Relaxed point defects in Pb3Ru3O10 (I-4m2)

Each is one defect in a periodic cell, named by the atoms that it adds and removes. Nearby atoms may have rearranged, and its site needn't be the most stable one. Unless it was free, the lattice is the bulk crystal's, which may come from another functional.

One O vacancy (O79Pb24Ru24, net moment 0.3 μB), relaxed in r2SCAN:
127
Lattice="7.2852 7.2854 0 -14.5667 -0.0036 0 18.2129 18.2135 15.5016" pbc="T T T"
O -7.283 -0.002 0
O -5.069 2.216 0.004
O 2.24 2.252 0.006
O -9.522 5.03 0.006
O -2.213 5.066 0.004
O -3.64 7.284 0.583
O 3.643 7.283 0.583
Pb 0.023 1.731 1.333
Ru -10.906 1.815 1.276
Pb -7.278 1.829 1.321
Ru -3.645 1.813 1.275
Ru -3.636 5.469 1.275
Pb -0.004 5.453 1.321
Ru 3.624 5.467 1.276
Pb -7.305 5.55 1.333
O -3.641 3.641 2.032
O 3.643 3.643 2.037
O -2.185 5.811 2.6
O 5.098 5.829 2.598
O -5.066 5.853 2.588
O 2.219 5.858 2.582
O -5.094 8.738 2.598
O -2.216 8.709 2.582
O 5.07 8.714 2.588
O 2.189 8.756 2.6
O -0.001 3.407 2.767
O -7.281 3.875 2.767
O 0.002 7.284 3.104
O 7.285 7.285 3.136
Ru -5.446 7.274 3.894
Ru -1.816 7.289 3.873
Ru 1.82 7.278 3.873
Ru 5.45 7.293 3.894
Pb 9.161 10.84 3.91
Pb 5.406 10.893 3.9
Pb -1.873 11.012 3.91
Pb 1.882 10.959 3.9
O -3.636 7.281 4.626
O 3.64 7.286 4.626
O -5.862 8.698 5.178
O -1.389 8.679 5.165
O 1.416 8.694 5.172
O 5.882 8.683 5.18
O 1.407 13.169 5.18
O 5.873 13.158 5.172
O 8.678 13.173 5.165
O 13.151 13.155 5.178
O 0.005 10.926 5.758
O 7.284 10.927 5.758
Ru -0.006 9.103 6.444
Pb 3.598 9.151 6.448
Pb 3.691 12.702 6.448
Ru 7.295 12.75 6.444
Pb -3.64 9.141 6.462
Ru 7.277 9.11 6.46
Ru 0.012 12.743 6.46
Pb 10.929 12.712 6.462
O 7.287 14.569 7.206
O 14.57 14.571 7.208
O -1.439 9.483 7.749
O 1.479 9.45 7.747
O 8.764 9.452 7.746
O -1.475 12.401 7.746
O 5.81 12.402 7.747
O 8.728 12.37 7.749
O 5.85 9.483 7.763
O 1.439 12.37 7.763
O 3.654 14.56 7.751
O 10.92 14.578 7.751
O 3.644 10.926 8.298
O 10.928 10.928 8.292
Ru -1.814 10.919 9.043
Ru 9.103 10.934 9.043
Pb 5.512 14.521 9.049
Pb 1.788 14.571 9.042
Pb 9.062 14.617 9.049
Pb 12.786 14.567 9.042
Ru 1.825 10.935 9.059
Ru 5.463 10.918 9.059
O 7.287 18.209 9.741
O 14.572 18.214 9.741
O 2.237 12.322 10.339
O 5.046 12.335 10.33
O 9.52 12.332 10.328
O 12.335 12.349 10.318
O 2.239 16.789 10.318
O 5.054 16.806 10.328
O 9.527 16.803 10.33
O 12.337 16.816 10.339
O 3.643 14.564 10.877
O 10.931 14.574 10.877
Pb 7.202 16.335 11.597
Pb 14.605 16.332 11.601
Ru 3.638 16.375 11.607
Ru 10.923 16.394 11.628
Ru 10.936 20.03 11.628
Ru 18.221 20.049 11.607
Pb 7.254 20.091 11.601
Pb 14.657 20.088 11.597
O 10.93 18.212 12.401
O 18.213 18.213 12.368
O 7.052 18.214 12.735
O 14.807 18.209 12.735
O 2.213 15.994 12.909
O 5.099 16.021 12.909
O 9.497 15.994 12.913
O 12.396 16.022 12.907
O 9.463 20.401 12.907
O 12.362 20.429 12.913
O 16.76 20.403 12.909
O 19.646 20.429 12.909
O 14.572 21.854 13.462
O 21.855 21.856 13.467
Pb 5.377 18.189 14.169
Pb 9.099 18.218 14.182
Pb 12.76 18.205 14.182
Pb 16.482 18.234 14.169
Ru 9.117 21.848 14.226
Ru 12.748 21.836 14.225
Ru 16.396 21.873 14.225
Ru 20.027 21.861 14.226
O 10.932 21.853 14.919
O 18.213 21.856 14.919
O 8.71 20.428 15.498
O 15.959 20.455 15.495
O 13.185 23.254 15.495
O 20.434 23.281 15.498
